Relaxed structures: R-3 CaSnO3(01-12) on P6322 CaTa4O11(10-12)

3 cells of CaSnO3(01-12) on 1 of CaTa4O11(10-12), with [01-1-1] along [1-210]; the film is strained by +3.5% and −1.2% in the plane and −0.5% along its normal. The learned potential PET-MAD placed the film on the substrate, for up to three pairs of terminations. DFT then relaxed up to 6 Å on each side of the interface, with the rest of the substrate held and the rest of the film rigid, and the same atoms of each slab alone.

The interface (40 Ca, 200 O, 30 Sn and 40 Ta atoms), relaxed in r2SCAN+rVV10:
310
Lattice="6.2024 0 0 0 16.3126 0 0 0 53.76" pbc="T T F"
O 3.516 1.743 7.173
O 2.388 9.675 7.324
O 5.702 9.677 7.307
O 0.894 11.97 7.319
O 0.604 1.576 7.396
O 1.583 6.738 7.598
O 2.381 3.977 7.658
O 1.928 14.846 7.725
Ta 4.06 9.016 7.831
Ta 5.046 0.982 7.853
O 4.284 7.166 7.994
O 4.721 15.504 8.134
Ta 2.886 5.687 8.255
Ca 6.179 13.731 8.286
Ta 0.974 10.565 8.391
Ta 2.033 2.237 8.526
O 4.725 4.848 8.957
O 3.994 13.25 9.222
Ta 2.896 14.903 9.224
Ca 0.071 6.828 9.443
O 4.057 9.754 9.449
O 2.449 0.59 9.468
O 5.035 1.662 9.497
O 0.775 3.159 9.734
O 6.005 11.686 9.692
O 2.207 11.355 9.778
O 2.138 5.796 9.956
O 0.515 9.088 10.102
O 1.393 14.003 10.075
O 3.098 3.086 10.162
Ta 5.05 3.528 10.289
Ta 4.119 11.598 10.315
O 0.016 4.862 11.177
Ta 1.06 12.549 11.338
O 3.631 15.093 11.289
Ta 1.983 4.362 11.361
O 5.597 7.312 11.714
O 4.656 10.334 11.72
O 5.41 12.976 11.732
O 3.882 4.76 11.758
O 3.064 12.353 11.773
O 5.121 2.338 11.878
Ta 0.02 9.185 12
Ca 3.156 0.916 12.074
O 1 10.888 12.301
O 1.594 2.924 12.521
O 1.565 5.7 12.784
Ta 5.332 5.7 12.784
O 1.536 13.857 12.784
Ta 3.971 13.857 12.784
O 1.594 8.476 13.046
O 1 0.513 13.266
Ta 0 2.212 13.457
Ca 3.101 10.368 13.457
O 5.609 4.066 13.825
O 3.869 6.576 13.785
O 5.202 9.153 13.819
O 5.434 14.733 13.785
O 3.101 15.358 13.849
O 4.609 1.19 14.04
Ta 1.986 6.973 14.238
Ta 1.115 15.129 14.238
O 3.694 12.607 14.266
O 0 6.558 14.413
O 3.101 8.381 15.197
O 0.593 2.331 15.344
Ta 5.087 7.965 15.372
Ta 4.217 16.122 15.372
O 1.508 13.749 15.57
O 2.333 0.206 15.825
O 2.101 5.785 15.79
O 0.768 8.362 15.825
O 2.508 10.873 15.784
O 0 15.893 15.76
Ca 0 4.57 16.152
Ta 3.101 12.726 16.152
O 4.102 14.425 16.343
O 4.695 6.462 16.564
Ta 0.87 1.081 16.826
O 4.637 1.081 16.826
Ta 2.231 9.238 16.826
O 4.667 9.238 16.826
O 4.695 12.014 17.088
O 4.102 4.05 17.309
Ta 3.101 5.749 17.5
Ca 0 13.906 17.5
O 2.333 1.957 17.827
O 0.768 10.114 17.827
O 0 2.583 17.892
O 2.508 7.603 17.868
O 2.101 12.691 17.861
O 1.508 4.727 18.082
Ta 4.217 2.354 18.28
Ta 5.087 10.51 18.28
O 0.593 16.145 18.308
O 3.101 10.095 18.455
O 0 11.918 19.239
Ta 1.115 3.347 19.414
O 3.694 5.868 19.386
Ta 1.986 11.503 19.414
O 4.609 0.973 19.612
O 3.101 3.118 19.802
O 5.202 9.322 19.833
O 5.609 14.41 19.826
O 5.434 3.743 19.867
O 3.869 11.899 19.867
Ca 3.101 8.107 20.194
Ta 0 16.264 20.194
O 1 1.65 20.385
O 1.594 9.999 20.606
O 1.536 4.619 20.868
Ta 3.971 4.619 20.868
O 1.565 12.775 20.868
Ta 5.332 12.775 20.868
O 1.594 15.551 21.13
O 0.98 7.615 21.301
Ca 3.089 1.182 21.539
Ta 0.002 9.311 21.561
O 5.411 5.574 21.847
O 3.879 13.663 21.845
O 3.084 6.161 21.853
O 5.645 11.192 21.942
O 5.153 16.207 21.923
O 4.596 8.314 22.077
O 3.671 3.408 22.337
Ta 1.115 5.952 22.289
Ta 2.021 13.987 22.289
O 0.017 13.746 22.552
Ta 4.223 6.854 23.34
O 2.96 15.478 23.312
O 0.612 9.395 23.426
Ta 4.999 15.099 23.536
O 1.416 4.497 23.582
O 0.009 6.667 23.813
O 2.308 7.217 23.844
O 2.166 12.89 23.871
O 2.365 1.779 24.061
O 0.48 15.759 24.238
Ta 3 3.657 24.288
Ca 0.112 11.783 24.271
O 4.15 5.255 24.386
O 4.683 8.175 24.733
O 4.627 13.537 24.658
Ta 2.158 0.052 24.942
O 4.328 0.081 24.945
O 4.806 2.919 25.043
Ta 0.85 8.149 24.951
Ca 0.126 4.724 25.56
O 2.41 8.863 25.819
Ta 3.012 12.969 25.797
O 6.17 9.769 25.934
O 2.333 3.971 25.985
O 3.779 11.108 26.04
O 2.395 14.761 25.98
Ta 4.304 9.266 26.198
O 1.299 12.325 26.22
Ta 4.482 1.568 26.275
O 0.327 6.943 26.419
O 2.671 0.86 26.639
O 6.147 1.009 26.821
Ca 1.708 10.482 27.332
O 3.861 13.298 27.601
O 4.259 8.284 27.77
O 4.207 2.568 27.921
O 0.696 3.606 28.226
Ca 2.873 4.501 28.194
O 0.515 14.468 28.278
Ca 2.698 15.383 28.265
Sn 6.006 7.273 28.466
O 0.873 8.916 28.494
Sn 5.67 12.8 28.558
Sn 6.075 1.843 28.739
O 4.859 5.675 29.026
O 1.379 6.171 29.165
O 4.745 11.077 29.175
O 1.084 11.694 29.152
O 4.805 0.273 29.364
O 1.364 0.695 29.427
Sn 0.238 4.613 29.996
Ca 3.052 7.613 29.997
Sn 0.13 10.007 30.084
Sn 0.117 15.384 30.091
Ca 3.19 1.861 30.199
Ca 2.962 12.47 30.156
O 5.351 8.197 30.323
O 5.131 13.687 30.331
O 5.444 2.859 30.429
O 2.172 3.883 30.566
O 2.044 14.617 30.609
O 2.114 9.517 30.671
O 0.24 5.274 31.927
O 0.146 10.713 31.999
O 0.198 16.075 32.005
O 3.207 0.882 32.227
O 3.174 6.39 32.166
O 3.206 11.785 32.258
Ca 5.493 7.309 32.393
Ca 5.483 12.773 32.413
Ca 5.563 1.851 32.457
Sn 2.204 4.604 32.492
Sn 2.188 15.429 32.504
Sn 2.177 10.026 32.577
O 3.804 3.488 33.2
O 3.804 8.926 33.2
O 3.804 14.363 33.2
O 1.122 2.962 33.373
O 1.122 8.4 33.373
O 1.122 13.837 33.373
Sn 2.749 1.869 34.052
Sn 2.749 7.306 34.052
Sn 2.749 12.744 34.052
Ca 5.617 4.58 34.181
Ca 5.617 10.017 34.181
Ca 5.617 15.455 34.181
O 1.741 0.102 34.353
O 1.741 5.539 34.353
O 1.741 10.977 34.353
O 4.717 1.206 34.596
O 4.717 6.643 34.596
O 4.717 12.081 34.596
O 2.822 2.527 35.997
O 2.822 7.964 35.997
O 2.822 13.402 35.997
O 5.801 3.629 36.239
O 5.801 9.066 36.239
O 5.801 14.504 36.239
Ca 1.923 4.589 36.412
Ca 1.923 10.027 36.412
Ca 1.923 15.464 36.412
Sn 4.791 1.863 36.541
Sn 4.791 7.301 36.541
Sn 4.791 12.738 36.541
O 0.215 0.769 37.22
O 0.215 6.207 37.22
O 0.215 11.645 37.22
O 3.735 0.244 37.393
O 3.735 5.681 37.393
O 3.735 11.119 37.393
Sn 5.362 4.588 38.072
Sn 5.362 10.025 38.072
Sn 5.362 15.463 38.072
Ca 2.027 1.861 38.201
Ca 2.027 7.298 38.201
Ca 2.027 12.736 38.201
O 4.354 2.821 38.373
O 4.354 8.258 38.373
O 4.354 13.696 38.373
O 1.127 3.924 38.616
O 1.127 9.362 38.616
O 1.127 14.799 38.616
O 5.435 5.245 40.018
O 5.435 10.683 40.018
O 5.435 16.121 40.018
O 2.211 0.91 40.26
O 2.211 6.348 40.26
O 2.211 11.785 40.26
Ca 4.536 1.87 40.432
Ca 4.536 7.308 40.432
Ca 4.536 12.745 40.432
Sn 1.202 4.582 40.562
Sn 1.202 10.02 40.562
Sn 1.202 15.457 40.562
O 2.828 3.488 41.24
O 2.828 8.926 41.24
O 2.828 14.363 41.24
O 0.146 2.962 41.414
O 0.146 8.4 41.414
O 0.146 13.837 41.414
Sn 1.759 1.869 42.099
Sn 1.759 7.306 42.099
Sn 1.759 12.744 42.099
Ca 4.643 4.593 42.173
Ca 4.643 10.031 42.173
Ca 4.643 15.468 42.173
O 0.75 0.099 42.388
O 0.75 5.536 42.388
O 0.75 10.974 42.388
O 3.703 1.179 42.651
O 3.703 6.617 42.651
O 3.703 12.054 42.651
O 1.802 2.491 44.057
O 4.795 3.605 44.147
O 1.802 7.929 44.057
O 4.795 9.043 44.147
O 1.802 13.366 44.057
O 4.795 14.48 44.147
Ca 0.987 4.621 44.474
Ca 0.987 10.059 44.474
Ca 0.987 15.496 44.474
Sn 3.793 1.861 44.593
Sn 3.793 7.298 44.593
Sn 3.793 12.736 44.593
O 5.444 0.818 45.292
O 5.444 6.256 45.292
O 5.444 11.693 45.292
O 2.796 0.246 45.518
O 2.796 5.684 45.518
O 2.796 11.121 45.518
Sn 4.448 4.512 45.955
Sn 4.448 9.95 45.955
Sn 4.448 15.387 45.955
Ca 1.081 1.993 46.31
O 3.293 2.898 46.35
Ca 1.081 7.43 46.31
O 3.293 8.336 46.35
Ca 1.081 12.868 46.31
O 3.293 13.773 46.35
O 0.038 3.936 46.578
O 0.038 9.373 46.578
O 0.038 14.811 46.578

The strained slab of R-3 CaSnO3(01-12) alone (30 Ca, 90 O and 30 Sn atoms), relaxed in r2SCAN+rVV10:
150
Lattice="6.2024 0 0 0 16.3126 0 0 0 32" pbc="T T F"
O 3.913 2.522 6.738
O 3.914 7.96 6.738
O 3.914 13.397 6.737
O 0.658 3.548 6.963
Ca 2.868 4.459 7.011
O 0.658 8.986 6.963
Ca 2.868 9.897 7.011
O 0.658 14.423 6.963
Ca 2.867 15.334 7.011
Sn 5.701 1.943 7.363
Sn 5.701 7.381 7.363
Sn 5.701 12.818 7.363
O 1.15 0.773 7.788
O 1.15 6.211 7.787
O 1.15 11.649 7.787
O 4.71 0.198 8.019
O 4.71 5.636 8.018
O 4.71 11.073 8.018
Sn 0.163 4.596 8.712
Sn 0.163 10.034 8.712
Sn 0.162 15.471 8.712
Ca 2.958 1.829 8.839
Ca 2.958 7.267 8.839
Ca 2.959 12.704 8.839
O 5.375 2.847 9.164
O 5.375 8.284 9.164
O 5.375 13.722 9.164
O 2.154 3.964 9.255
O 2.154 9.402 9.255
O 2.153 14.839 9.255
O 0.252 5.277 10.649
O 0.252 10.715 10.649
O 0.252 16.152 10.649
O 3.199 0.915 10.921
O 3.199 6.353 10.921
O 3.2 11.79 10.921
Ca 5.511 1.86 11.141
Ca 5.511 7.297 11.141
Ca 5.511 12.735 11.141
Sn 2.192 4.586 11.212
Sn 2.192 10.023 11.212
Sn 2.192 15.461 11.212
O 3.806 3.493 11.895
O 3.806 8.93 11.895
O 3.806 14.368 11.895
O 1.123 2.967 12.068
O 1.123 8.404 12.068
O 1.123 13.842 12.068
Sn 2.75 1.873 12.747
Sn 2.75 7.311 12.747
Sn 2.75 12.748 12.747
Ca 5.618 4.584 12.875
Ca 5.618 10.021 12.875
Ca 5.618 15.459 12.875
O 1.742 0.106 13.047
O 1.742 5.544 13.047
O 1.742 10.981 13.047
O 4.718 1.21 13.29
O 4.718 6.647 13.29
O 4.718 12.085 13.29
O 2.824 2.531 14.692
O 2.824 7.969 14.692
O 2.824 13.406 14.692
O 5.802 3.633 14.934
O 5.802 9.071 14.934
O 5.802 14.508 14.934
Ca 1.924 4.593 15.107
Ca 1.924 10.031 15.107
Ca 1.924 15.468 15.107
Sn 4.792 1.868 15.236
Sn 4.792 7.305 15.236
Sn 4.792 12.743 15.236
O 0.216 0.774 15.915
O 0.216 6.211 15.915
O 0.216 11.649 15.915
O 3.736 0.248 16.088
O 3.736 5.685 16.088
O 3.736 11.123 16.088
Sn 5.363 4.592 16.767
Sn 5.363 10.03 16.767
Sn 5.363 15.467 16.767
Ca 2.028 1.865 16.895
Ca 2.028 7.303 16.895
Ca 2.028 12.74 16.895
O 4.355 2.825 17.068
O 4.355 8.262 17.068
O 4.355 13.7 17.068
O 1.128 3.929 17.31
O 1.128 9.366 17.31
O 1.128 14.804 17.31
O 5.436 5.25 18.712
O 5.436 10.688 18.712
O 5.436 16.125 18.712
O 2.212 0.914 18.954
O 2.212 6.352 18.954
O 2.212 11.79 18.954
Ca 4.537 1.875 19.127
Ca 4.537 7.312 19.127
Ca 4.537 12.75 19.127
Sn 1.203 4.586 19.256
Sn 1.203 10.024 19.256
Sn 1.203 15.461 19.256
O 2.829 3.493 19.935
O 2.829 8.93 19.935
O 2.829 14.368 19.935
O 0.147 2.967 20.108
O 0.147 8.404 20.108
O 0.147 13.842 20.108
Sn 1.76 1.873 20.794
Sn 1.76 7.311 20.794
Sn 1.76 12.748 20.794
Ca 4.644 4.598 20.867
Ca 4.644 10.035 20.867
Ca 4.644 15.473 20.867
O 0.752 0.103 21.082
O 0.752 5.541 21.082
O 0.752 10.978 21.082
O 3.704 1.184 21.345
O 3.704 6.621 21.345
O 3.704 12.059 21.345
O 1.804 2.496 22.751
O 4.796 3.61 22.842
O 1.804 7.933 22.751
O 4.796 9.047 22.842
O 1.804 13.371 22.751
O 4.796 14.485 22.842
Ca 0.988 4.626 23.169
Ca 0.988 10.063 23.169
Ca 0.988 15.501 23.169
Sn 3.794 1.865 23.288
Sn 3.794 7.303 23.288
Sn 3.794 12.74 23.288
O 5.445 0.823 23.987
O 5.445 6.26 23.987
O 5.445 11.698 23.987
O 2.797 0.251 24.212
O 2.797 5.688 24.212
O 2.797 11.126 24.212
Sn 4.449 4.517 24.65
Sn 4.449 9.954 24.65
Sn 4.449 15.392 24.65
Ca 1.082 1.997 25.005
O 3.294 2.903 25.044
Ca 1.082 7.434 25.005
O 3.294 8.34 25.044
Ca 1.082 12.872 25.005
O 3.294 13.778 25.044
O 0.039 3.94 25.273
O 0.039 9.377 25.273
O 0.039 14.815 25.273
